Relaxed structures: P-31m CdAs2O6(10-10) on P-6m2 InSe(0001)

3 cells of CdAs2O6(10-10) on 5 of InSe(0001), with [1-21-3] along [1-100]; the film is strained by +1.5% and −2.4% in the plane and +0.5% along its normal. The learned potential PET-MAD placed the film on the substrate, for up to three pairs of terminations. DFT then relaxed up to 6 Å on each side of the interface, with the rest of the substrate held and the rest of the film rigid, and the same atoms of each slab alone.

The strained slab of P-31m CdAs2O6(10-10) alone (30 As, 15 Cd and 90 O atoms), relaxed in r2SCAN+rVV10:
135
Lattice="0 6.9732 0 -10.0649 -3.4866 0 0 0 34.56" pbc="T T F"
O -8.571 -0.656 6.969
O -4.899 -0.364 6.964
O -5.216 2.83 6.968
O -8.254 3.122 6.965
O -1.544 3.123 6.965
O -1.861 6.317 6.968
As -3.381 -0.509 7.59
As -6.735 2.977 7.591
As -0.026 2.977 7.591
Cd -6.736 -0.509 8.564
Cd -3.382 2.978 8.564
Cd -0.027 6.465 8.564
O -9.873 0.695 8.902
O -3.162 0.695 8.901
O -6.96 1.774 8.902
O -0.249 1.775 8.901
O -6.52 4.182 8.901
O -3.603 5.261 8.901
As -3.384 -0.509 10.312
As -6.738 2.978 10.313
As -0.03 2.977 10.313
O -8.312 -0.869 10.431
O -5.167 -0.153 10.429
O -4.957 2.616 10.431
O -8.521 3.333 10.429
O -1.812 3.334 10.428
O -1.602 6.104 10.432
O -10 0.859 11.504
O -3.289 0.858 11.504
O -6.839 1.608 11.5
O -0.129 1.607 11.501
O -6.645 4.344 11.505
O -3.484 5.094 11.5
As -8.419 -2.255 11.662
As -5.064 1.231 11.662
As -1.71 4.718 11.662
O -8.124 -1.103 13.063
O -5.359 0.081 13.062
Cd -8.416 1.231 13.062
Cd -1.706 1.231 13.062
O -4.769 2.384 13.063
O -8.714 3.568 13.062
O -2.004 3.568 13.062
Cd -5.061 4.717 13.062
O -1.414 5.87 13.063
As -8.416 -2.252 14.461
As -5.061 1.235 14.461
As -1.706 4.722 14.461
O -9.993 0.86 14.653
O -3.283 0.86 14.653
O -6.842 1.606 14.658
O -0.132 1.606 14.658
O -6.638 4.347 14.653
O -3.487 5.093 14.658
O -8.313 -0.881 15.686
O -5.164 -0.134 15.686
O -4.958 2.606 15.686
O -8.519 3.353 15.686
O -1.809 3.353 15.686
O -1.603 6.092 15.686
As -3.383 -0.508 15.882
As -6.738 2.978 15.882
As -0.028 2.978 15.882
Cd -6.739 -0.513 17.28
O -9.802 0.641 17.281
O -3.092 0.641 17.281
O -7.037 1.824 17.28
O -0.327 1.824 17.28
Cd -3.384 2.974 17.28
O -6.447 4.127 17.281
O -3.682 5.311 17.28
Cd -0.029 6.461 17.28
As -3.384 -0.508 18.679
As -6.739 2.978 18.679
As -0.029 2.978 18.679
O -8.316 -0.883 18.871
O -5.164 -0.137 18.876
O -4.961 2.604 18.871
O -8.519 3.349 18.876
O -1.809 3.349 18.876
O -1.606 6.09 18.871
O -9.991 0.863 19.904
O -3.281 0.863 19.904
O -6.842 1.61 19.904
O -0.132 1.61 19.904
O -6.636 4.349 19.904
O -3.486 5.096 19.904
As -8.415 -2.252 20.099
As -5.061 1.235 20.099
As -1.706 4.722 20.099
O -8.124 -1.103 21.499
O -5.359 0.081 21.498
Cd -8.416 1.231 21.498
Cd -1.706 1.231 21.498
O -4.769 2.384 21.499
O -8.714 3.568 21.498
O -2.004 3.568 21.498
Cd -5.061 4.717 21.498
O -1.414 5.87 21.499
As -8.418 -2.256 22.901
As -5.063 1.23 22.901
As -1.708 4.717 22.901
O -9.996 0.854 23.052
O -3.287 0.854 23.052
O -6.84 1.611 23.053
O -0.13 1.611 23.053
O -6.641 4.341 23.052
O -3.485 5.097 23.053
O -8.309 -0.873 24.129
O -5.17 -0.15 24.132
O -4.954 2.613 24.129
O -8.524 3.337 24.132
O -1.815 3.337 24.132
O -1.599 6.1 24.129
As -3.383 -0.512 24.25
As -6.738 2.975 24.25
As -0.028 2.975 24.25
O -9.874 0.692 25.656
O -3.164 0.692 25.656
O -6.959 1.769 25.655
O -0.249 1.769 25.655
O -6.519 4.179 25.656
O -3.604 5.256 25.655
Cd -6.732 -0.512 26.004
Cd -3.377 2.974 26.004
Cd -0.022 6.461 26.004
As -3.379 -0.514 26.969
As -6.734 2.973 26.969
As -0.024 2.973 26.969
O -8.566 -0.658 27.586
O -4.895 -0.374 27.601
O -5.211 2.828 27.586
O -8.25 3.113 27.601
O -1.54 3.113 27.601
O -1.856 6.315 27.586
